Relaxed crystal structures

RhSn7W8O32 (C2), relaxed in r2SCAN:
{"group": "C2", "cell": {"a": 11.239, "b": 10.013, "c": 12.824, "beta": 114.42}, "sites": [["Rh", "2a", 0, 0, 0], ["Sn", "2a", 0, 0.5137, 0], ["Sn", "2b", 0, 0.2616, 0.5], ["Sn", "2b", 0, 0.7624, 0.5], ["Sn", "4c", 0.2471, 0.8006, 0.0026], ["Sn", "4c", 0.2483, 0.5475, 0.5009], ["W", "4c", 0.0764, 0.0307, 0.7523], ["W", "4c", 0.0777, 0.5298, 0.7482], ["W", "4c", 0.1715, 0.2779, 0.248], ["W", "4c", 0.1726, 0.7767, 0.2517], ["O", "4c", 0.0268, 0.1063, 0.3909], ["O", "4c", 0.0282, 0.6034, 0.3974], ["O", "4c", 0.0529, 0.1457, 0.1951], ["O", "4c", 0.0537, 0.6442, 0.2056], ["O", "4c", 0.0833, 0.8954, 0.2961], ["O", "4c", 0.0841, 0.393, 0.2974], ["O", "4c", 0.1165, 0.9629, 0.9029], ["O", "4c", 0.1185, 0.453, 0.8934], ["O", "4c", 0.1321, 0.3584, 0.1047], ["O", "4c", 0.136, 0.8519, 0.1092], ["O", "4c", 0.164, 0.911, 0.708], ["O", "4c", 0.1646, 0.4126, 0.7], ["O", "4c", 0.1963, 0.6612, 0.7959], ["O", "4c", 0.1967, 0.1617, 0.7969], ["O", "4c", 0.2212, 0.2032, 0.6026], ["O", "4c", 0.2234, 0.7058, 0.606]]}

PtSn7W8O32 (C2), relaxed in r2SCAN:
{"group": "C2", "cell": {"a": 11.331, "b": 9.802, "c": 12.891, "beta": 113.38}, "sites": [["Pt", "2a", 0, 0, 0], ["Sn", "2a", 0, 0.5978, 0], ["Sn", "2b", 0, 0.3404, 0.5], ["Sn", "2b", 0, 0.8471, 0.5], ["Sn", "4c", 0.2415, 0.3736, 0.9973], ["Sn", "4c", 0.2457, 0.6243, 0.4996], ["W", "4c", 0.0659, 0.1069, 0.7517], ["W", "4c", 0.0659, 0.6101, 0.747], ["W", "4c", 0.1809, 0.3573, 0.2497], ["W", "4c", 0.1872, 0.86, 0.2564], ["O", "4c", 0.027, 0.1832, 0.3903], ["O", "4c", 0.0342, 0.6904, 0.3958], ["O", "4c", 0.0589, 0.2296, 0.2017], ["O", "4c", 0.0627, 0.7336, 0.203], ["O", "4c", 0.0984, 0.0192, 0.8975], ["O", "4c", 0.0994, 0.4828, 0.2991], ["O", "4c", 0.0993, 0.9792, 0.3035], ["O", "4c", 0.1034, 0.5296, 0.8893], ["O", "4c", 0.1408, 0.4414, 0.1059], ["O", "4c", 0.1425, 0.4872, 0.6915], ["O", "4c", 0.1527, 0.9838, 0.7068], ["O", "4c", 0.1684, 0.9601, 0.1261], ["O", "4c", 0.1898, 0.2352, 0.7984], ["O", "4c", 0.1898, 0.7377, 0.7953], ["O", "4c", 0.2153, 0.2801, 0.6023], ["O", "4c", 0.2207, 0.7837, 0.6059]]}

PdSn7W8O32 (C2), relaxed in r2SCAN:
{"group": "C2", "cell": {"a": 11.314, "b": 9.842, "c": 12.888, "beta": 113.47}, "sites": [["Pd", "2a", 0, 0, 0], ["Sn", "2a", 0, 0.5836, 0], ["Sn", "2b", 0, 0.3274, 0.5], ["Sn", "2b", 0, 0.8342, 0.5], ["Sn", "4c", 0.2439, 0.3631, 0.9971], ["Sn", "4c", 0.2456, 0.6123, 0.5002], ["W", "4c", 0.0667, 0.0951, 0.752], ["W", "4c", 0.0674, 0.5973, 0.7469], ["W", "4c", 0.1801, 0.3452, 0.2495], ["W", "4c", 0.1855, 0.8461, 0.2562], ["O", "4c", 0.0273, 0.1708, 0.3903], ["O", "4c", 0.0333, 0.6771, 0.3961], ["O", "4c", 0.0585, 0.2172, 0.2013], ["O", "4c", 0.061, 0.7197, 0.2034], ["O", "4c", 0.098, 0.4695, 0.2989], ["O", "4c", 0.098, 0.9664, 0.3024], ["O", "4c", 0.1005, 0.0122, 0.8989], ["O", "4c", 0.1055, 0.5172, 0.8897], ["O", "4c", 0.1399, 0.4287, 0.1057], ["O", "4c", 0.1444, 0.475, 0.6917], ["O", "4c", 0.1533, 0.9715, 0.7077], ["O", "4c", 0.1657, 0.9408, 0.1248], ["O", "4c", 0.1905, 0.223, 0.7978], ["O", "4c", 0.1909, 0.7248, 0.7951], ["O", "4c", 0.2159, 0.2671, 0.6019], ["O", "4c", 0.2209, 0.7722, 0.6058]]}

PdSn7W8O32 (C2), relaxed in r2SCANh:
{"group": "C2", "cell": {"a": 11.296, "b": 9.834, "c": 12.846, "beta": 113.46}, "sites": [["Pd", "2a", 0, 0, 0], ["Sn", "2a", 0, 0.582, 0], ["Sn", "2b", 0, 0.3258, 0.5], ["Sn", "2b", 0, 0.8329, 0.5], ["Sn", "4c", 0.2444, 0.3628, 0.9972], ["Sn", "4c", 0.245, 0.6118, 0.4998], ["W", "4c", 0.0679, 0.0943, 0.752], ["W", "4c", 0.0688, 0.5962, 0.7469], ["W", "4c", 0.1789, 0.3442, 0.2495], ["W", "4c", 0.184, 0.8451, 0.2562], ["O", "4c", 0.0263, 0.1694, 0.39], ["O", "4c", 0.0329, 0.6758, 0.396], ["O", "4c", 0.0581, 0.2162, 0.2014], ["O", "4c", 0.0605, 0.7188, 0.2038], ["O", "4c", 0.097, 0.468, 0.2986], ["O", "4c", 0.0969, 0.965, 0.3021], ["O", "4c", 0.1008, 0.0117, 0.8991], ["O", "4c", 0.106, 0.5164, 0.8894], ["O", "4c", 0.1394, 0.4274, 0.1058], ["O", "4c", 0.1454, 0.4747, 0.6917], ["O", "4c", 0.1542, 0.9707, 0.7083], ["O", "4c", 0.1653, 0.9392, 0.1251], ["O", "4c", 0.191, 0.2218, 0.7975], ["O", "4c", 0.1913, 0.7237, 0.7947], ["O", "4c", 0.2166, 0.2666, 0.6021], ["O", "4c", 0.2216, 0.7716, 0.606]]}

Sn7W8TcO32 (C2), relaxed in r2SCAN:
{"group": "C2", "cell": {"a": 11.252, "b": 10.019, "c": 12.845, "beta": 114.64}, "sites": [["Sn", "2a", 0, 0, 0], ["Sn", "2a", 0, 0.4988, 0], ["Sn", "2b", 0, 0.2509, 0.5], ["Sn", "4c", 0.2474, 0.5377, 0.5026], ["Sn", "4c", 0.2499, 0.2853, 0.001], ["W", "4c", 0.0784, 0.2674, 0.2485], ["W", "4c", 0.0777, 0.7675, 0.2516], ["W", "4c", 0.1707, 0.0153, 0.7481], ["W", "4c", 0.1719, 0.5148, 0.7515], ["Tc", "2b", 0, 0.7476, 0.5], ["O", "4c", 0.0267, 0.8442, 0.8913], ["O", "4c", 0.0279, 0.3408, 0.897], ["O", "4c", 0.051, 0.8834, 0.6939], ["O", "4c", 0.0524, 0.3831, 0.7052], ["O", "4c", 0.0835, 0.1306, 0.797], ["O", "4c", 0.0829, 0.6342, 0.7961], ["O", "4c", 0.119, 0.191, 0.3937], ["O", "4c", 0.1191, 0.7008, 0.402], ["O", "4c", 0.1311, 0.095, 0.6046], ["O", "4c", 0.1353, 0.5908, 0.6089], ["O", "4c", 0.1647, 0.15, 0.2005], ["O", "4c", 0.1648, 0.6479, 0.207], ["O", "4c", 0.1978, 0.3981, 0.2963], ["O", "4c", 0.1979, 0.8985, 0.2955], ["O", "4c", 0.2217, 0.9421, 0.1024], ["O", "4c", 0.2242, 0.4423, 0.1064]]}

Sn7RuW8O32 (C2), relaxed in r2SCAN:
{"group": "C2", "cell": {"a": 11.236, "b": 10.01, "c": 12.817, "beta": 114.34}, "sites": [["Sn", "2a", 0, 0, 0], ["Sn", "2a", 0, 0.5001, 0], ["Sn", "2b", 0, 0.2514, 0.5], ["Sn", "4c", 0.2469, 0.5377, 0.5028], ["Sn", "4c", 0.2476, 0.2854, 0.0003], ["Ru", "2b", 0, 0.7438, 0.5], ["W", "4c", 0.0757, 0.7685, 0.2521], ["W", "4c", 0.0774, 0.2674, 0.2483], ["W", "4c", 0.1719, 0.0154, 0.748], ["W", "4c", 0.1728, 0.5142, 0.7515], ["O", "4c", 0.0265, 0.8444, 0.8904], ["O", "4c", 0.0285, 0.3409, 0.8976], ["O", "4c", 0.0544, 0.3808, 0.7057], ["O", "4c", 0.0538, 0.8823, 0.6941], ["O", "4c", 0.0825, 0.6326, 0.7958], ["O", "4c", 0.0838, 0.1296, 0.7976], ["O", "4c", 0.1163, 0.7023, 0.4043], ["O", "4c", 0.1185, 0.1902, 0.3933], ["O", "4c", 0.1321, 0.0961, 0.6048], ["O", "4c", 0.1362, 0.5896, 0.6097], ["O", "4c", 0.1642, 0.6487, 0.2086], ["O", "4c", 0.1645, 0.1505, 0.1999], ["O", "4c", 0.1957, 0.3991, 0.2959], ["O", "4c", 0.1961, 0.8994, 0.2967], ["O", "4c", 0.2207, 0.9408, 0.1024], ["O", "4c", 0.2231, 0.4434, 0.1061]]}

Sn8IrW7O32 (P1), relaxed in r2SCAN:
{"group": "P1", "cell": {"a": 7.45, "b": 12.654, "c": 7.447, "alpha": 105.83, "beta": 83.35, "gamma": 77.21}, "sites": [["Sn", "1a", 0.9816, 0, 0.7684], ["Sn", "1a", 0.0183, -0.0132, 0.2319], ["Sn", "1a", 0.8007, 0.4725, 0.9604], ["Sn", "1a", 0.7315, 0.4959, 0.5193], ["Sn", "1a", 0.4826, -0.0155, 0.2619], ["Sn", "1a", 0.5293, -0.0102, 0.739], ["Sn", "1a", 0.2691, 0.4858, 0.481], ["Sn", "1a", 0.2879, 0.4597, -0.0183], ["Ir", "1a", 0.7021, 0.2464, 0.711], ["W", "1a", 0.8279, 0.7413, 0.8282], ["W", "1a", 0.3235, 0.7437, 0.8291], ["W", "1a", 0.2078, 0.2352, 0.67], ["W", "1a", 0.1835, 0.2363, 0.1757], ["W", "1a", 0.3139, 0.7392, 0.3268], ["W", "1a", 0.8098, 0.7344, 0.3284], ["W", "1a", 0.6841, 0.2368, 0.2091], ["O", "1a", 0.3628, 0.0906, 0.5553], ["O", "1a", 0.1495, 0.8894, 0.9404], ["O", "1a", 0.8024, 0.8865, 0.795], ["O", "1a", 0.7163, 0.0889, 0.7091], ["O", "1a", 0.0726, 0.3898, 0.8526], ["O", "1a", 0.4458, 0.6009, 0.6503], ["O", "1a", 0.7895, 0.5948, 0.8135], ["O", "1a", 0.699, 0.4025, 0.7203], ["O", "1a", 0.0778, 0.6948, 0.7611], ["O", "1a", 0.4192, 0.2913, 0.7613], ["O", "1a", 0.2174, 0.283, 0.4621], ["O", "1a", 0.2981, 0.6965, 0.034], ["O", "1a", 0.8068, 0.7833, 0.0815], ["O", "1a", 0.6953, 0.1968, 0.4239], ["O", "1a", 0.9795, 0.2035, 0.6604], ["O", "1a", 0.5323, 0.791, 0.8576], ["O", "1a", 0.8608, 0.101, 0.0531], ["O", "1a", 0.6405, 0.8771, 0.4454], ["O", "1a", 0.2835, 0.8885, 0.295], ["O", "1a", 0.2112, 0.092, 0.2125], ["O", "1a", 0.5583, 0.3923, 0.3537], ["O", "1a", 0.9, 0.5801, 0.1625], ["O", "1a", 0.2832, 0.5967, 0.3105], ["O", "1a", 0.2254, 0.3809, 0.1934], ["O", "1a", 0.5651, 0.6929, 0.2541], ["O", "1a", 0.9332, 0.2887, 0.2504], ["O", "1a", 0.711, 0.3131, 0.9866], ["O", "1a", 0.7975, 0.6919, 0.5423], ["O", "1a", 0.2981, 0.791, 0.5793], ["O", "1a", 0.1987, 0.1888, 0.9233], ["O", "1a", 0.4805, 0.1932, 0.1415], ["O", "1a", 0.0227, 0.7783, 0.3419]]}

Sn7TaW8O32 (P1), relaxed in r2SCAN:
{"group": "P1", "cell": {"a": 7.426, "b": 12.688, "c": 7.388, "alpha": 102.84, "beta": 83.33, "gamma": 75.21}, "sites": [["Ta", "1a", 0.9346, 0.0257, 0.8123], ["Sn", "1a", 0.0252, -0.0041, 0.2353], ["Sn", "1a", 0.7735, 0.5051, 1.0111], ["Sn", "1a", 0.748, 0.513, 0.5365], ["Sn", "1a", 0.4809, 0.013, 0.2651], ["Sn", "1a", 0.5009, -0.0057, 0.7278], ["Sn", "1a", 0.2567, 0.5124, 0.5018], ["Sn", "1a", 0.236, 0.5067, 0.0316], ["W", "1a", 0.6791, 0.2505, 0.6963], ["W", "1a", 0.81, 0.753, 0.8118], ["W", "1a", 0.3114, 0.7536, 0.7976], ["W", "1a", 0.1863, 0.2437, 0.7131], ["W", "1a", 0.1748, 0.2559, 0.2149], ["W", "1a", 0.322, 0.7528, 0.3041], ["W", "1a", 0.817, 0.7546, 0.3127], ["W", "1a", 0.6658, 0.2663, 0.2151], ["O", "1a", 0.3498, 0.0972, 0.5571], ["O", "1a", 0.135, 0.9249, 0.9003], ["O", "1a", 0.8157, 0.9044, 0.7787], ["O", "1a", 0.702, 0.0917, 0.7086], ["O", "1a", 0.0461, 0.3865, 0.8541], ["O", "1a", 0.4491, 0.6077, 0.6474], ["O", "1a", 0.8014, 0.6018, 0.8079], ["O", "1a", 0.719, 0.386, 0.6999], ["O", "1a", 0.081, 0.7134, 0.775], ["O", "1a", 0.4208, 0.2876, 0.7066], ["O", "1a", 0.1365, 0.2874, 0.4832], ["O", "1a", 0.3143, 0.7194, 0.0297], ["O", "1a", 0.7958, 0.7963, 0.0722], ["O", "1a", 0.725, 0.2011, 0.4271], ["O", "1a", 0.9774, 0.1613, 0.7135], ["O", "1a", 0.5395, 0.7975, 0.8252], ["O", "1a", 0.832, 0.1025, 0.054], ["O", "1a", 0.6489, 0.8936, 0.4406], ["O", "1a", 0.3004, 0.9006, 0.2816], ["O", "1a", 0.1976, 0.1016, 0.2125], ["O", "1a", 0.5423, 0.4062, 0.3594], ["O", "1a", 0.9475, 0.601, 0.1525], ["O", "1a", 0.2961, 0.6044, 0.2956], ["O", "1a", 0.1952, 0.4008, 0.2149], ["O", "1a", 0.5838, 0.7018, 0.2693], ["O", "1a", 0.9116, 0.2945, 0.21], ["O", "1a", 0.6489, 0.2893, 0.9735], ["O", "1a", 0.8283, 0.7024, 0.5345], ["O", "1a", 0.2985, 0.8019, 0.5642], ["O", "1a", 0.2306, 0.2011, 0.9389], ["O", "1a", 0.4537, 0.2112, 0.2135], ["O", "1a", 0.0357, 0.7964, 0.3324]]}

AgSn8W7O32 (P1), relaxed in r2SCAN:
{"group": "P1", "cell": {"a": 7.65, "b": 12.404, "c": 7.488, "alpha": 103.46, "beta": 81.97, "gamma": 75.39}, "sites": [["Sn", "1a", 0.9816, 0, 0.7684], ["Sn", "1a", -0.0341, 0.0137, 0.2904], ["Sn", "1a", 0.7619, 0.483, 0.967], ["Sn", "1a", 0.6737, 0.5026, 0.5382], ["Sn", "1a", 0.4326, 0.0025, 0.2589], ["Sn", "1a", 0.5625, 0.0125, 0.7073], ["Sn", "1a", 0.2242, 0.484, 0.4938], ["Sn", "1a", 0.3352, 0.4595, -0.0312], ["Ag", "1a", 0.6977, 0.2373, 0.6766], ["W", "1a", 0.8084, 0.7514, 0.8378], ["W", "1a", 0.2987, 0.7713, 0.837], ["W", "1a", 0.1894, 0.238, 0.6845], ["W", "1a", 0.1395, 0.2555, 0.1925], ["W", "1a", 0.2642, 0.7552, 0.339], ["W", "1a", 0.7762, 0.7424, 0.3307], ["W", "1a", 0.6454, 0.2536, 0.1911], ["O", "1a", 0.3993, 0.112, 0.5324], ["O", "1a", 0.1221, 0.9283, 0.9456], ["O", "1a", 0.8, 0.8999, 0.8066], ["O", "1a", 0.8316, 0.0236, 0.5676], ["O", "1a", -0.0021, 0.3659, 0.8464], ["O", "1a", 0.4027, 0.6335, 0.6605], ["O", "1a", 0.7771, 0.6034, 0.8155], ["O", "1a", 0.6112, 0.4431, 0.7737], ["O", "1a", 0.0487, 0.7143, 0.8239], ["O", "1a", 0.367, 0.3039, 0.7693], ["O", "1a", 0.148, 0.2963, 0.485], ["O", "1a", 0.2979, 0.727, 0.0521], ["O", "1a", 0.7319, 0.7927, 0.0883], ["O", "1a", 0.7461, 0.1696, 0.3438], ["O", "1a", 1.0676, 0.1252, 0.6744], ["O", "1a", 0.5032, 0.8158, 0.8317], ["O", "1a", 0.7947, 0.1419, -0.0273], ["O", "1a", 0.6067, 0.8858, 0.4471], ["O", "1a", 0.2164, 0.9172, 0.3291], ["O", "1a", 0.1495, 0.1128, 0.2523], ["O", "1a", 0.5148, 0.3856, 0.414], ["O", "1a", 0.8319, 0.5879, 0.176], ["O", "1a", 0.2353, 0.6165, 0.34], ["O", "1a", 0.1947, 0.3961, 0.2175], ["O", "1a", 0.5048, 0.716, 0.3175], ["O", "1a", 0.8962, 0.3091, 0.2212], ["O", "1a", 0.6081, 0.3848, 1.072], ["O", "1a", 0.8013, 0.7049, 0.548], ["O", "1a", 0.1949, 0.8295, 0.605], ["O", "1a", 0.2072, 0.1929, 0.9464], ["O", "1a", 0.4453, 0.206, 0.1764], ["O", "1a", -0.0177, 0.7869, 0.3018]]}

AuSn8W7O32 (P1), relaxed in r2SCAN:
{"group": "P1", "cell": {"a": 7.723, "b": 12.531, "c": 7.401, "alpha": 103.24, "beta": 82.07, "gamma": 75.48}, "sites": [["Sn", "1a", 0.9816, 0, 0.7684], ["Sn", "1a", 0.033, -0.0122, 0.2177], ["Sn", "1a", 0.773, 0.4693, 0.9419], ["Sn", "1a", 0.7386, 0.4919, 0.4838], ["Sn", "1a", 0.4965, -0.0161, 0.2231], ["Sn", "1a", 0.5565, -0.013, 0.6948], ["Sn", "1a", 0.2826, 0.4791, 0.4433], ["Sn", "1a", 0.2183, 0.4676, -0.0486], ["Au", "1a", 0.7223, 0.2396, 0.6756], ["W", "1a", 0.8494, 0.7318, 0.7859], ["W", "1a", 0.3421, 0.7468, 0.7843], ["W", "1a", 0.2194, 0.2233, 0.653], ["W", "1a", 0.18, 0.2381, 0.1627], ["W", "1a", 0.3296, 0.737, 0.2911], ["W", "1a", 0.8322, 0.7344, 0.2857], ["W", "1a", 0.6832, 0.2367, 0.1817], ["O", "1a", 0.415, 0.0978, 0.5106], ["O", "1a", 0.1563, 0.9028, 0.899], ["O", "1a", 0.833, 0.8819, 0.7478], ["O", "1a", 0.7576, 0.0746, 0.6695], ["O", "1a", 0.0337, 0.3706, 0.8433], ["O", "1a", 0.4557, 0.6078, 0.6137], ["O", "1a", 0.8024, 0.5916, 0.7759], ["O", "1a", 0.6947, 0.4035, 0.6893], ["O", "1a", 0.0888, 0.6915, 0.7582], ["O", "1a", 0.372, 0.3058, 0.7189], ["O", "1a", 0.1545, 0.2778, 0.4562], ["O", "1a", 0.3281, 0.7044, 0.0015], ["O", "1a", 0.7869, 0.7825, 0.0429], ["O", "1a", 0.7347, 0.1962, 0.396], ["O", "1a", 1.0843, 0.1119, 0.6679], ["O", "1a", 0.5407, 0.7931, 0.7943], ["O", "1a", 0.8572, 0.0945, 0.0347], ["O", "1a", 0.6582, 0.8785, 0.4043], ["O", "1a", 0.2987, 0.8883, 0.2608], ["O", "1a", 0.2132, 0.0909, 0.1956], ["O", "1a", 0.5695, 0.3933, 0.3208], ["O", "1a", 0.9144, 0.5847, 0.1253], ["O", "1a", 0.292, 0.5972, 0.279], ["O", "1a", 0.222, 0.3842, 0.1819], ["O", "1a", 0.5696, 0.6943, 0.2624], ["O", "1a", 0.9397, 0.2852, 0.1873], ["O", "1a", 0.6996, 0.2972, 0.9561], ["O", "1a", 0.8339, 0.6908, 0.5063], ["O", "1a", 0.2632, 0.7998, 0.5516], ["O", "1a", 0.2556, 0.186, 0.9109], ["O", "1a", 0.4783, 0.1974, 0.1688], ["O", "1a", 0.0344, 0.7779, 0.2804]]}
